Relaxed structures from a DFT study of the gas-phase reaction Mo(MeCp)(CO)(NO) + HOSiH2OSiH2OH → MoH(OSiH2OSiH2OH)(MeCp)(CO)(NO); second reactant: a molecular model of a pair of neighbouring silanols, surface modeled: silica

They can include metastable forms and fragments. Learned potentials proposed many of the starting structures.

A free molecule (7 C, 7 H, 1 Mo, 1 N and 2 O atoms, singlet), relaxed in ωB97X-D3(BJ):
18
pbc="F F F"
Mo -1.084 -0.645 -0.544
C 1.779 -0.428 1.144
H 2.329 -0.883 0.308
H 2.463 0.251 1.679
H 1.485 -1.231 1.834
C 0.581 0.33 0.648
C 0.463 0.984 -0.619
H 1.236 1.028 -1.385
C -0.8 1.677 -0.645
H -1.178 2.295 -1.459
C -1.45 1.424 0.587
H -2.445 1.779 0.864
C -0.615 0.603 1.394
H -0.824 0.27 2.41
C -0.928 -0.921 -2.49
O -0.689 -1.022 -3.613
N -0.446 -2.264 -0.203
O 0.124 -3.249 0.088

A free molecule (7 C, 7 H, 1 Mo, 1 N and 2 O atoms, triplet), relaxed in ωB97X-D3(BJ):
18
pbc="F F F"
Mo 0.909 -0.387 -0.759
C -1.084 -0.625 2.015
H -1.933 -0.195 2.57
H -0.219 -0.664 2.693
H -1.345 -1.657 1.738
C -0.779 0.202 0.798
C -1.396 0.077 -0.486
H -2.151 -0.663 -0.753
C -0.886 1.103 -1.336
H -1.171 1.275 -2.374
C 0.062 1.856 -0.593
H 0.625 2.717 -0.955
C 0.128 1.3 0.722
H 0.753 1.66 1.54
C 2.492 -0.397 -2.063
O 3.378 -0.425 -2.786
N 1.243 -2.046 -0.205
O 1.375 -3.13 0.232

A free molecule (7 C, 13 H, 1 Mo, 1 N, 5 O and 2 Si atoms, singlet), relaxed in ωB97X-D3(BJ):
29
pbc="F F F"
Mo 0.74 1.151 -0.207
C -2.637 0.358 -0.116
H -2.776 1.122 0.66
H -2.465 -0.608 0.376
H -3.558 0.288 -0.716
C -1.487 0.706 -1.009
C -0.561 -0.217 -1.571
H -0.555 -1.295 -1.418
C 0.363 0.517 -2.377
H 1.186 0.095 -2.952
C 0.016 1.894 -2.295
H 0.51 2.711 -2.819
C -1.116 2.013 -1.432
H -1.628 2.937 -1.165
C 1.528 2.605 1.075
O 1.99 3.38 1.759
H 1.799 2.295 -0.855
N 2.093 0.036 -0.078
O 2.937 -0.775 -0.22
O -0.257 0.837 1.539
Si -0.054 -0.483 2.436
H 1.354 -0.61 2.913
H -0.991 -0.437 3.586
O -0.398 -1.856 1.586
Si 0.355 -3.217 1.094
H 1.401 -3.573 2.088
H -0.665 -4.277 0.953
O 1.025 -3.049 -0.398
H 1.851 -2.548 -0.44

The reactants' complex (7 C, 13 H, 1 Mo, 1 N, 5 O and 2 Si atoms, singlet), relaxed in ωB97X-D3(BJ):
29
pbc="F F F"
Mo 0.297 0.692 -0.853
C 2.281 -0.031 1.783
H 2.903 -0.704 1.176
H 2.911 0.384 2.587
H 1.473 -0.615 2.244
C 1.711 1.08 0.948
C 2.315 1.683 -0.199
H 3.266 1.39 -0.644
C 1.472 2.743 -0.644
H 1.66 3.388 -1.503
C 0.343 2.802 0.208
H -0.486 3.504 0.132
C 0.482 1.768 1.192
H -0.183 1.587 2.036
C 0.055 0.938 -2.845
O -0.081 1.073 -3.969
N 0.581 -1.038 -1.103
O 0.812 -2.193 -1.22
O -1.382 -3.466 0.158
H -0.567 -3.357 -0.358
Si -2.734 -2.797 -0.514
H -2.872 -3.192 -1.937
H -3.868 -3.282 0.302
O -2.648 -1.166 -0.454
Si -1.696 -0.123 0.397
H -2.542 0.951 0.97
H -1.394 0.819 -1.177
O -1.128 -0.947 1.722
H -0.98 -1.891 1.567
